Relaxed structures from a DFT study of Mg at the coincidence interface of Mo(110) with β-Si3N4(0001)

They can include metastable forms and reference structures, such as a clean host or a free molecule. Learned potentials proposed many of the starting structures, and made any amorphous part.

A slab (MgMo90N64Si48), relaxed in r2SCAN with the first 43 atoms held:
203
Lattice="0 7.7175 0 -13.6428 0 0 0 0 36.51" pbc="T T F"
N -2.222 1.028 15.489
N -11.529 1.501 15.456
N -6.637 1.457 15.515
Si -1.19 2.458 15.539
N -9.056 4.964 15.523
N -4.761 5.199 15.489
N -13.46 5.405 15.544
Si -8.401 1.648 15.637
Si -4.013 3.615 15.604
N -2.261 3.849 15.639
Si -1.586 5.47 15.646
Si -10.848 7.625 15.613
Si -7.99 6.339 15.655
N -9.079 0.025 15.752
Si -12.052 2.371 16.849
Si -2.784 0.249 16.934
Si -5.623 1.343 16.92
N -0.108 2.521 16.851
Si -5.175 6.053 16.932
N -4.514 7.683 16.855
N -8.998 2.539 17.006
N -4.45 2.666 16.996
N -11.335 4.028 17.02
Si -9.538 4.213 17.011
Si -12.49 5.491 16.966
N -6.906 6.341 17.044
N -11.491 6.929 17.059
N -2.11 6.243 17.164
Mo -10.009 7.399 18.808
Mo -0.08 2.378 18.908
Mo -10.734 2.497 18.911
Mo -8.019 2.453 18.875
Mo -2.741 2.455 18.899
Mo -0.84 5.131 18.929
Mo -3.559 5.167 18.913
Mo -12.633 7.645 18.93
Mo -7.268 7.608 18.887
Mo -5.392 2.706 18.978
Mo -6.336 5.132 18.998
Mo -1.684 7.586 19.049
Mo -4.545 7.692 19.109
Mo -11.815 4.852 19.179
Mo -9.018 5.067 19.243
N -2.45 3.884 6.527
N -9.15 0.034 6.722
Si -8.388 1.783 6.683
Mg -6.935 3.859 6.653
N -1.89 0.268 6.815
N -11.657 1.441 6.865
N -5.175 4.994 6.943
N -6.665 1.798 6.954
N -8.808 4.866 6.978
Si -10.804 0.115 7.133
Si -3.969 3.858 7.139
N -0.099 5.249 7.124
Si -1.336 6.484 7.185
Si -1.013 3.766 7.281
Si -8.342 6.398 7.282
Si -5.656 1.44 8.248
Si -12.094 2.313 8.217
N -11.381 3.941 8.201
N -4.617 7.711 8.161
Si -2.868 0.148 8.272
N -0.225 2.665 8.31
Si -9.593 4.055 8.282
Si -5.348 6.104 8.261
N -11.375 6.718 8.33
N -8.962 2.45 8.357
N -4.42 2.748 8.374
Si -12.429 5.309 8.366
N -7.079 6.475 8.423
N -2.255 6.232 8.589
N -2.284 1.012 9.72
N -11.685 1.449 9.735
Si -1.241 2.408 9.747
N -2.264 3.837 9.745
N -9.138 0.029 9.766
N -6.603 1.483 9.769
Si -8.374 1.656 9.758
Si -4.049 3.66 9.819
N -9.111 4.906 9.791
N -4.861 5.242 9.756
N -13.418 5.373 9.832
Si -10.901 7.591 9.825
Si -1.561 5.444 9.909
Si -8.083 6.336 9.881
N -4.566 0.002 11.168
Si -2.807 0.189 11.192
Si -5.621 1.424 11.201
Si -12.127 2.295 11.185
N -0.252 2.421 11.187
N -8.865 2.475 11.239
N -4.536 2.823 11.245
N -11.395 3.899 11.209
Si -9.623 4.067 11.23
Si -5.297 6.114 11.208
Si -12.429 5.322 11.266
N -7.063 6.311 11.277
N -2.06 6.309 11.312
N -11.38 6.739 11.258
N -2.284 1.026 12.633
N -11.608 1.455 12.624
Si -1.233 2.442 12.643
N -4.811 5.254 12.646
N -9.09 0.031 12.72
N -6.601 1.463 12.652
Si -8.364 1.642 12.692
Si -4.035 3.668 12.69
N -2.274 3.863 12.677
N -9.106 4.911 12.673
N -13.426 5.348 12.702
Si -1.557 5.47 12.746
Si -8.05 6.323 12.731
Si -10.848 7.583 12.703
N -4.564 0 14.097
Si -2.804 0.192 14.081
Si -5.612 1.425 14.091
Si -12.1 2.325 14.051
N -8.861 2.482 14.14
N -0.223 2.45 14.058
N -4.524 2.809 14.119
N -11.38 3.934 14.136
Si -9.603 4.086 14.129
Si -12.423 5.354 14.133
Si -5.283 6.103 14.097
N -7.042 6.314 14.153
N -2.077 6.306 14.172
N -11.36 6.762 14.155
Mo -11.741 1.159 21.086
Mo -9.004 1.204 21.109
Mo -1.758 3.778 21.105
Mo -13.568 6.319 21.148
Mo -6.293 1.243 21.184
Mo -3.562 1.247 21.162
Mo -0.847 1.195 21.207
Mo -12.668 3.711 21.193
Mo -7.19 3.772 21.231
Mo -4.474 3.815 21.184
Mo -10.84 6.349 21.19
Mo -2.661 6.34 21.179
Mo -8.093 6.415 21.231
Mo -5.403 6.362 21.187
Mo -9.903 3.727 21.253
Mo -13.572 2.467 23.394
Mo -10.839 2.471 23.404
Mo -8.105 2.483 23.422
Mo -5.372 2.496 23.407
Mo -2.655 2.501 23.402
Mo -11.758 5.058 23.41
Mo -9.028 5.067 23.43
Mo -6.298 5.062 23.419
Mo -3.564 5.07 23.401
Mo -0.835 5.053 23.394
Mo -12.654 7.621 23.406
Mo -9.942 7.639 23.399
Mo -7.205 7.646 23.4
Mo -4.472 7.643 23.413
Mo -1.747 7.635 23.392
Mo -11.753 1.2 25.629
Mo -9.022 1.204 25.642
Mo -6.292 1.209 25.641
Mo -3.56 1.207 25.629
Mo -0.835 1.204 25.624
Mo -12.659 3.773 25.631
Mo -9.933 3.774 25.634
Mo -7.201 3.779 25.643
Mo -4.472 3.781 25.641
Mo -1.743 3.776 25.627
Mo -13.572 6.348 25.629
Mo -10.842 6.35 25.643
Mo -2.652 6.35 25.633
Mo -8.114 6.354 25.645
Mo -5.381 6.358 25.639
Mo -13.57 2.49 27.87
Mo -10.842 2.493 27.879
Mo -8.115 2.492 27.879
Mo -5.38 2.491 27.878
Mo -2.652 2.49 27.873
Mo -11.753 5.062 27.873
Mo -9.021 5.067 27.882
Mo -6.292 5.064 27.88
Mo -3.563 5.063 27.875
Mo -0.835 5.063 27.875
Mo -12.662 7.637 27.875
Mo -9.935 7.636 27.878
Mo -7.203 7.639 27.881
Mo -4.474 7.635 27.877
Mo -1.746 7.636 27.874
Mo -11.755 1.207 30.003
Mo -9.024 1.208 30.005
Mo -6.292 1.204 30.003
Mo -3.56 1.207 30.005
Mo -0.836 1.207 30.003
Mo -12.659 3.779 30.005
Mo -9.935 3.778 30.005
Mo -7.201 3.78 30.004
Mo -4.468 3.779 30.003
Mo -1.741 3.779 29.999
Mo -8.115 6.349 30.005
Mo -13.571 6.35 30.002
Mo -10.842 6.353 30.006
Mo -5.382 6.352 30.004
Mo -2.653 6.353 30.001

A slab (MgMo89N64Si48), relaxed in r2SCAN with the first 43 atoms held:
202
Lattice="0 7.7175 0 -13.6428 0 0 0 0 36.51" pbc="T T F"
N -2.222 1.028 15.489
N -11.529 1.501 15.456
N -6.637 1.457 15.515
Si -1.19 2.458 15.539
N -9.056 4.964 15.523
N -4.761 5.199 15.489
N -13.46 5.405 15.544
Si -8.401 1.648 15.637
Si -4.013 3.615 15.604
N -2.261 3.849 15.639
Si -1.586 5.47 15.646
Si -10.848 7.625 15.613
Si -7.99 6.339 15.655
N -9.079 0.025 15.752
Si -12.052 2.371 16.849
Si -2.784 0.249 16.934
Si -5.623 1.343 16.92
N -0.108 2.521 16.851
Si -5.175 6.053 16.932
N -4.514 7.683 16.855
N -8.998 2.539 17.006
N -4.45 2.666 16.996
N -11.335 4.028 17.02
Si -9.538 4.213 17.011
Si -12.49 5.491 16.966
N -6.906 6.341 17.044
N -11.491 6.929 17.059
N -2.11 6.243 17.164
Mo -10.009 7.399 18.808
Mo -0.08 2.378 18.908
Mo -10.734 2.497 18.911
Mo -8.019 2.453 18.875
Mo -2.741 2.455 18.899
Mo -0.84 5.131 18.929
Mo -3.559 5.167 18.913
Mo -12.633 7.645 18.93
Mo -7.268 7.608 18.887
Mo -5.392 2.706 18.978
Mo -6.336 5.132 18.998
Mo -1.684 7.586 19.049
Mo -4.545 7.692 19.109
Mo -11.815 4.852 19.179
Mo -9.018 5.067 19.243
N -2.41 3.795 6.496
N -9.098 0.029 6.712
N -1.874 0.229 6.807
N -11.558 1.437 6.894
N -6.64 1.445 6.903
N -9.15 4.947 6.907
N -4.887 5.223 6.892
Si -10.786 0.058 7.144
Si -8.218 1.483 7.144
Si -3.953 3.922 7.078
N -0.085 5.213 7.129
Si -8.269 6.264 7.15
Si -1.349 6.431 7.173
Si -0.992 3.717 7.251
N -4.593 0.026 8.236
Si -5.609 1.452 8.236
Si -12.1 2.283 8.239
Si -5.3 6.111 8.23
Si -2.848 0.13 8.268
N -0.217 2.624 8.312
N -4.47 2.808 8.322
N -11.4 3.898 8.255
Si -9.632 4.082 8.262
N -11.386 6.698 8.349
N -8.932 2.447 8.363
Si -12.441 5.278 8.379
N -7.088 6.366 8.371
N -2.233 6.223 8.601
N -2.277 1.004 9.722
Si -1.247 2.4 9.743
N -2.271 3.824 9.748
N -9.125 0.025 9.76
N -11.676 1.431 9.753
N -6.596 1.494 9.769
Si -8.353 1.641 9.827
Si -4.068 3.679 9.781
N -9.121 4.884 9.785
N -4.857 5.258 9.765
N -13.419 5.353 9.848
Si -8.071 6.301 9.832
Si -10.896 7.574 9.831
Si -1.565 5.426 9.913
N -4.567 0.004 11.194
Si -2.807 0.184 11.187
Si -5.607 1.429 11.198
Si -12.131 2.286 11.191
N -0.251 2.417 11.191
N -4.537 2.831 11.228
N -11.397 3.889 11.228
Si -9.633 4.071 11.231
Si -5.298 6.114 11.199
N -8.873 2.476 11.256
Si -12.431 5.311 11.272
N -7.071 6.307 11.255
N -2.059 6.304 11.317
N -11.371 6.725 11.267
N -2.283 1.023 12.634
N -11.609 1.448 12.632
Si -1.235 2.44 12.641
N -4.817 5.254 12.648
N -9.089 0.032 12.724
N -6.601 1.466 12.653
Si -8.361 1.639 12.706
Si -4.037 3.67 12.676
N -2.274 3.861 12.685
N -9.107 4.912 12.672
N -13.426 5.346 12.71
Si -1.559 5.468 12.746
Si -8.046 6.323 12.715
Si -10.847 7.578 12.706
Si -12.103 2.324 14.049
N -4.564 0 14.108
Si -2.804 0.191 14.077
Si -5.608 1.426 14.087
N -0.224 2.45 14.062
N -8.862 2.483 14.147
N -4.523 2.81 14.117
N -11.38 3.932 14.144
Si -9.604 4.088 14.126
Si -12.423 5.352 14.132
Si -5.284 6.102 14.091
N -7.044 6.314 14.15
N -2.078 6.306 14.178
N -11.358 6.758 14.162
Mo -11.743 1.156 21.083
Mo -9.002 1.201 21.112
Mo -1.762 3.774 21.107
Mo -13.573 6.316 21.147
Mo -6.293 1.238 21.183
Mo -3.566 1.244 21.164
Mo -0.849 1.191 21.203
Mo -12.671 3.708 21.19
Mo -9.903 3.724 21.248
Mo -7.189 3.767 21.235
Mo -4.479 3.812 21.185
Mo -10.839 6.346 21.19
Mo -2.666 6.337 21.179
Mo -8.092 6.411 21.232
Mo -5.405 6.358 21.189
Mo -13.576 2.462 23.389
Mo -10.84 2.466 23.398
Mo -8.108 2.474 23.415
Mo -5.375 2.49 23.418
Mo -2.657 2.498 23.396
Mo -0.839 5.049 23.39
Mo -11.76 5.051 23.404
Mo -9.025 5.059 23.431
Mo -6.298 5.058 23.428
Mo -3.568 5.064 23.403
Mo -12.657 7.616 23.4
Mo -9.944 7.632 23.396
Mo -7.204 7.639 23.402
Mo -4.477 7.636 23.421
Mo -1.756 7.631 23.392
Mo -11.758 1.194 25.615
Mo -9.015 1.201 25.642
Mo -6.299 1.205 25.647
Mo -3.569 1.19 25.64
Mo -0.841 1.192 25.616
Mo -12.662 3.763 25.617
Mo -9.934 3.77 25.627
Mo -4.472 3.769 25.646
Mo -1.756 3.763 25.627
Mo -13.577 6.338 25.618
Mo -10.844 6.344 25.631
Mo -5.384 6.349 25.641
Mo -2.658 6.336 25.634
Mo -8.115 6.353 25.648
Mo -7.2 3.78 25.652
Mo -0.834 5.043 27.847
Mo -13.575 2.482 27.853
Mo -10.846 2.482 27.861
Mo -8.127 2.493 27.866
Mo -5.385 2.482 27.878
Mo -2.648 2.472 27.859
Mo -6.299 5.048 27.877
Mo -11.76 5.057 27.859
Mo -9.033 5.064 27.876
Mo -3.588 5.066 27.904
Mo -12.664 7.625 27.86
Mo -9.945 7.639 27.851
Mo -7.186 7.617 27.912
Mo -4.475 7.632 27.873
Mo -1.746 7.621 27.868
Mo -11.755 1.174 29.983
Mo -9.033 1.216 30.01
Mo -3.589 1.171 30
Mo -0.837 1.217 29.984
Mo -6.379 1.294 29.988
Mo -9.944 3.745 29.985
Mo -4.389 3.673 29.988
Mo -12.669 3.79 29.985
Mo -7.182 3.795 29.999
Mo -1.742 3.752 30.003
Mo -13.571 6.343 29.998
Mo -10.854 6.338 30.004
Mo -2.531 6.317 29.989
Mo -8.251 6.364 29.992
Mg -5.389 6.343 30.453
